Relaxed surfaces of MnFe3Si4Th4 (P-42m)

Miller indices refer to the conventional cell with roughly a = 5.7 Å, c = 7.0 Å. A slab's termination, or an adsorbate's site, needn't be the most stable one. Unless it was free, the lattice is the bulk crystal's, which may come from another functional.

A (001) slab (6 Fe, 2 Mn, 8 Si and 8 Th atoms), relaxed in RPBE:
24
Lattice="5.822 0 0 0 5.822 0 0 0 26.7262" pbc="T T F"
Th 1.451 1.451 7.858
Th 4.371 4.371 7.858
Si 4.367 1.455 8.695
Si 1.455 4.367 8.695
Mn 0 0 9.878
Fe 2.911 0 9.878
Fe 0 2.911 9.878
Fe 2.911 2.911 9.879
Si 1.45 1.45 11.095
Si 4.372 4.372 11.095
Th 4.362 1.46 11.999
Th 1.46 4.362 11.999
Th 1.46 1.46 14.727
Th 4.362 4.362 14.727
Si 4.372 1.45 15.631
Si 1.45 4.372 15.631
Mn 0 0 16.848
Fe 2.911 0 16.848
Fe 0 2.911 16.848
Fe 2.911 2.911 16.847
Si 1.455 1.455 18.031
Si 4.367 4.367 18.031
Th 4.371 1.451 18.868
Th 1.451 4.371 18.868

A (001) slab with N added as an adsorbate (6 Fe, 2 Mn, 1 N, 8 Si and 8 Th atoms), relaxed in RPBE with the first 14 atoms held:
25
Lattice="5.822 0 0 0 5.822 0 0 0 26.7262" pbc="T T F"
Th 1.451 1.451 6.608
Th 4.371 4.371 6.608
Si 4.367 1.455 7.445
Si 1.455 4.367 7.445
Mn 0 0 8.628
Fe 2.911 0 8.628
Fe 0 2.911 8.628
Fe 2.911 2.911 8.629
Si 1.45 1.45 9.845
Si 4.372 4.372 9.845
Th 4.362 1.46 10.749
Th 1.46 4.362 10.749
Th 1.46 1.46 13.477
Th 4.362 4.362 13.477
Si 4.379 1.478 14.408
Si 1.436 4.349 14.405
Fe 2.937 5.795 15.502
Fe 2.914 2.907 15.59
Fe 5.817 2.913 15.609
Mn 5.821 5.814 15.561
Si 1.401 1.5 16.712
Si 4.375 4.367 16.777
Th 1.471 4.587 17.739
Th 4.15 1.443 17.75
N 1.91 1.02 18.386
